Relaxed structures: I4/m Ti5Se4(100) on I4/m Nb5Se4(100)

1 cell of Ti5Se4(100) on 1 of Nb5Se4(100), with [001] along [001]; the film is strained by +2.5% and −1.2% in the plane and −0.9% along its normal. The learned potential PET-MAD placed the film on the substrate, for up to three pairs of terminations. DFT then relaxed up to 6 Å on each side of the interface, with the rest of the substrate held and the rest of the film rigid, and the same atoms of each slab alone.

The interface (15 Nb, 24 Se and 15 Ti atoms), relaxed in r2SCAN+rVV10:
54
Lattice="3.4443 0 0 0 9.9042 0 0 0 43.2" pbc="T T F"
Se 0.006 0.699 6.577
Nb 1.724 9.032 7.966
Nb 1.727 1.605 8.455
Se 0.002 7.301 9.204
Nb 0.006 9.894 9.995
Se 0.002 2.723 10.254
Nb 1.726 7.973 11.164
Nb 1.726 1.338 11.762
Se 1.721 5.503 11.975
Se 0.002 9.384 12.7
Nb 0.001 3.683 12.803
Nb 0 6.886 13.513
Se 1.722 2.161 14.19
Nb 1.722 4.952 14.766
Se 1.722 7.744 15.342
Nb 0 3.018 16.019
Nb 0 6.226 16.713
Se 3.444 0.554 16.912
Se 1.722 4.386 17.548
Nb 1.721 8.612 17.785
Nb 1.721 1.924 18.406
Se 3.443 7.104 19.164
Nb 3.443 0.012 19.697
Se 3.443 2.816 20.255
Nb 1.721 8.028 20.97
Nb 1.721 1.276 21.564
Se 1.72 5.525 21.924
Se 3.443 9.368 22.516
Ti 3.442 3.699 22.63
Ti 3.442 6.922 23.246
Se 1.72 2.333 23.996
Ti 1.72 4.965 24.54
Se 1.72 7.602 25.092
Ti 3.442 3.062 25.789
Ti 3.442 6.197 26.39
Se 3.442 0.596 26.659
Se 1.72 4.4 27.173
Ti 1.72 8.693 27.418
Ti 1.72 1.932 28.044
Se 3.442 7.286 28.727
Ti 3.442 0.024 29.289
Se 3.443 2.664 29.85
Ti 1.717 8.018 30.533
Ti 1.721 1.266 31.17
Se 1.72 5.553 31.402
Se 3.44 9.349 31.915
Ti 3.444 3.708 32.184
Ti 3.443 6.913 32.804
Se 1.721 2.274 33.523
Ti 1.723 4.974 34.01
Se 1.722 7.612 34.646
Ti 3.444 3.261 35.152
Ti 3.442 6.074 35.759
Se 1.721 4.416 36.684

The slab of I4/m Nb5Se4(100) alone (15 Nb and 12 Se atoms), relaxed in r2SCAN+rVV10:
27
Lattice="3.4443 0 0 0 9.9042 0 0 0 30.24" pbc="T T F"
Se 0.006 0.699 6.931
Nb 1.724 9.032 8.321
Nb 1.727 1.605 8.809
Se 0.002 7.301 9.558
Nb 0.006 9.894 10.349
Se 0.002 2.723 10.609
Nb 1.726 7.973 11.518
Nb 1.726 1.338 12.116
Se 1.721 5.503 12.329
Se 0.002 9.384 13.055
Nb 0.001 3.683 13.158
Nb 0 6.886 13.867
Se 1.722 2.161 14.544
Nb 1.722 4.952 15.12
Se 1.722 7.744 15.696
Nb 0 3.018 16.373
Nb 0 6.247 17.088
Se 0 0.528 17.208
Se 1.722 4.384 17.908
Nb 1.722 8.532 18.161
Nb 1.722 1.922 18.739
Se 0 7.127 19.657
Nb 3.444 0 19.921
Se 0 2.655 20.712
Nb 1.722 8.328 21.425
Nb 1.722 0.893 21.891
Se 3.444 9.251 23.286

The strained slab of I4/m Ti5Se4(100) alone (12 Se and 15 Ti atoms), relaxed in r2SCAN+rVV10:
27
Lattice="3.4443 0 0 0 9.9042 0 0 0 28" pbc="T T F"
Se 1.719 5.531 6.598
Ti 3.441 3.853 7.487
Ti 3.441 6.695 8.13
Se 1.719 2.331 8.626
Ti 1.72 4.97 9.249
Se 1.719 7.672 9.759
Ti 3.442 3.002 10.469
Ti 3.442 6.23 11.077
Se 3.441 0.581 11.383
Se 1.719 4.376 11.848
Ti 1.718 8.674 12.13
Ti 1.718 1.922 12.755
Se 3.44 7.276 13.438
Ti 3.44 0.014 14
Se 3.441 2.654 14.561
Ti 1.716 8.008 15.243
Ti 1.719 1.256 15.881
Se 1.719 5.543 16.113
Se 3.438 9.339 16.625
Ti 3.442 3.698 16.895
Ti 3.442 6.903 17.515
Se 1.719 2.263 18.234
Ti 1.721 4.963 18.721
Se 1.72 7.601 19.357
Ti 3.442 3.251 19.863
Ti 3.441 6.063 20.47
Se 1.72 4.405 21.395
